Relaxed structures from a DFT study of the aqueous cleavage of the Si-O bond of Si(OH)3-OZr(OH)3 (a cluster model of a silicate of Zr) by acid hydrolysis with H3O⁺; 3 further explicit waters

They can include metastable forms and fragments. Learned potentials proposed many of the starting structures.

The reactants' complex (15 H, 11 O, 1 Si and 1 Zr atoms, charge +1, singlet), relaxed in B3LYP-D4 in a continuum of water:
28
pbc="F F F"
O -1.967 1.545 -0.465
Zr -0.628 0.924 0.909
O -1.559 1.225 2.6
O 1.286 0.428 2.076
O -0.808 -1.036 0.557
Si -0.654 -2.384 -0.309
O -1.489 -3.662 0.295
O 0.938 -2.822 -0.198
O -1.13 -2.169 -1.857
O 2.705 -0.768 0.152
O 0.929 1.061 -0.757
O 0.183 3.062 1.149
O -0.897 0.415 -2.677
H -2.441 2.389 -0.469
H -1.62 1.638 3.47
H 1.98 -0.023 1.526
H -2.447 -3.695 0.148
H 1.23 -3.627 -0.653
H -1.052 -1.258 -2.238
H 3.647 -0.961 0.035
H -1.472 0.914 -2.041
H 2.211 -1.609 0
H 1.699 0.453 -0.633
H 0.512 0.842 -1.624
H 1.728 1.136 2.571
H 0.581 3.515 0.387
H -0.365 3.719 1.609
H -1.099 0.746 -3.564

The products' complex (15 H, 11 O, 1 Si and 1 Zr atoms, charge +1, singlet), relaxed in B3LYP-D4 in a continuum of water:
28
pbc="F F F"
O 2.001 0.944 0.221
Zr 0.157 1.371 -0.494
O 0.259 3.273 -0.921
O 1.012 0.999 -2.627
O -1.836 1.393 -1.632
Si 1.044 -1.52 2.655
O 0.71 -2.412 1.299
O 2.342 -0.566 2.406
O -0.311 -0.68 2.973
O 1.358 -2.574 3.86
O -0.206 -0.839 -0.743
O -0.773 1.346 1.291
O -2.64 -1.175 -1.903
H 2.797 0.929 -0.331
H -0.015 4.011 -1.48
H 0.803 1.629 -3.336
H 1.404 -2.992 0.948
H 2.284 0.037 1.611
H -0.524 0.096 2.38
H -1.205 2.103 1.712
H -2.706 -1.599 -2.774
H 1.673 -2.244 4.715
H -1.065 -1.158 -1.111
H -2.268 0.525 -1.839
H 0.934 0.113 -3.016
H 0.09 -1.468 -0.039
H -1.913 1.948 -2.424
H -3.408 -1.491 -1.4

An intermediate (15 H, 11 O, 1 Si and 1 Zr atoms, charge +1, singlet), relaxed in B3LYP-D4 in a continuum of water:
28
pbc="F F F"
O 0.318 1.768 -2.748
Zr -0.075 1.808 -0.818
O -2.105 1.473 -0.769
O -0.189 1.375 1.445
O -0.136 -0.556 -0.849
Si -0.742 -1.789 0.174
O 0.79 -2.497 0.475
O -0.942 -1.249 1.747
O -1.39 -3.18 -0.443
O -2.441 -0.936 -0.182
O -0.019 3.734 -0.474
O 2.065 1.38 -0.309
O 2.715 -0.701 1.107
H 0.475 1.087 -3.415
H -2.681 2.086 -0.287
H 0.604 1.562 1.973
H 1.027 -3.267 -0.061
H -0.301 -1.625 2.371
H -2.283 -3.115 -0.813
H 2.713 1.491 -1.022
H -3.115 -1.052 0.509
H -2.4 0.081 -0.413
H 0.743 -0.803 -1.184
H -0.161 4.353 0.254
H -0.502 0.478 1.723
H 2.344 0.567 0.23
H 3.601 -1.04 0.909
H 2.087 -1.433 0.87

An intermediate (15 H, 11 O, 1 Si and 1 Zr atoms, charge +1, singlet), relaxed in B3LYP-D4 in a continuum of water:
28
pbc="F F F"
O 0.874 1.763 -2.754
Zr 0.152 1.681 -0.957
O -1.955 1.178 -1.409
O -0.356 1.38 1.236
O 0.131 -0.503 -0.759
Si -0.719 -1.885 0.131
O 0.178 -2.903 -0.85
O -2.158 -1.205 -0.451
O -1.493 -3.126 1.052
O -0.054 -1.223 1.551
O -0.332 3.566 -0.637
O 2.196 1.624 -0.109
O 2.59 -0.384 1.491
H 1.44 1.593 -3.516
H -2.659 1.792 -1.146
H -0.071 2.008 1.917
H 0.086 -3.843 -0.638
H -2.969 -1.581 -0.078
H -2.007 -3.772 0.548
H 2.944 1.693 -0.723
H -0.322 -1.69 2.358
H -2.194 0.255 -1.068
H 0.819 -0.875 -1.334
H -0.839 4.024 0.048
H -0.224 0.456 1.581
H 2.401 0.87 0.542
H 1.68 -0.754 1.583
H 2.861 -0.139 2.389
